Relaxed point defects in AlMgScSe4 (Imma)

Each is one defect in a periodic cell, named by the atoms that it adds and removes. Nearby atoms may have rearranged, and its site needn't be the most stable one. Unless it was free, the lattice is the bulk crystal's, which may come from another functional.

One Se vacancy (Al10Mg10Sc10Se39), relaxed in r2SCAN:
69
Lattice="0 0 10.9598 3.8599 11.5563 -16.4397 -19.2994 -19.2605 49.319" pbc="T T T"
Se 1.98 9.616 -11.003
Se 1.873 5.756 -5.513
Mg 0.006 7.699 -5.473
Se 0.034 3.797 -2.727
Sc 1.984 9.662 -2.75
Al 0.016 5.775 -1.294
Al 0.411 1.922 0.92
Se 0.019 3.89 2.729
Sc -1.872 5.736 2.732
Se -0.002 7.688 2.743
Sc 1.881 5.762 2.76
Mg -0.023 -0.017 5.429
Mg -0.03 3.863 5.433
Se -1.895 5.786 5.438
Se -1.848 1.921 5.541
Se -3.866 0.019 8.221
Sc -5.793 1.919 8.235
Sc -1.949 1.926 8.268
Mg -3.813 0.025 10.947
Se -5.745 1.939 10.92
Se -1.965 1.925 10.89
Mg -3.811 3.824 10.944
Se -1.972 -1.94 10.998
Se -3.836 -3.828 13.697
Sc -5.767 -1.935 13.696
Se -7.712 -0.026 13.729
Se -3.846 -0.03 13.675
Al -3.803 1.91 15.132
Mg -7.705 -3.857 16.438
Se -5.855 -1.929 16.381
Se -5.835 -5.776 16.477
Se -5.783 1.862 16.493
Al -3.869 -1.927 17.722
Se -7.704 -3.886 19.175
Al -7.673 -1.92 20.61
Se -9.758 -5.777 21.85
Se -5.704 -1.911 21.968
Al -7.738 -5.77 23.208
Se -7.736 -7.719 24.651
Se -7.729 -3.818 24.661
Al -11.537 -5.78 26.046
Se -9.586 -5.79 27.431
Se -9.606 -1.94 27.361
Al -11.586 -9.644 28.701
Sc -13.509 -5.783 29.953
Se -7.716 -7.687 30.127
Sc -9.61 -5.781 30.105
Se -11.596 -7.652 30.17
Se -11.596 -3.916 30.17
Mg -11.426 -7.819 32.837
Mg -11.429 -3.742 32.838
Mg -11.591 -11.56 32.893
Se -13.43 -9.567 32.93
Se -11.595 -7.714 35.538
Se -11.583 -11.522 35.607
Sc -13.556 -9.614 35.643
Se -15.419 -7.751 35.605
Se -13.565 -9.618 38.331
Se -13.506 -13.417 38.417
Mg -15.455 -11.553 38.378
Se -15.452 -15.398 41.021
Sc -13.516 -13.47 41.113
Se -15.445 -11.585 41.102
Al -15.424 -9.627 42.551
Al -15.452 -13.484 45.142
Se -15.433 -11.555 46.599
Se -17.291 -13.556 49.369
Se -17.409 -17.336 54.771
Se -19.267 -19.21 57.553
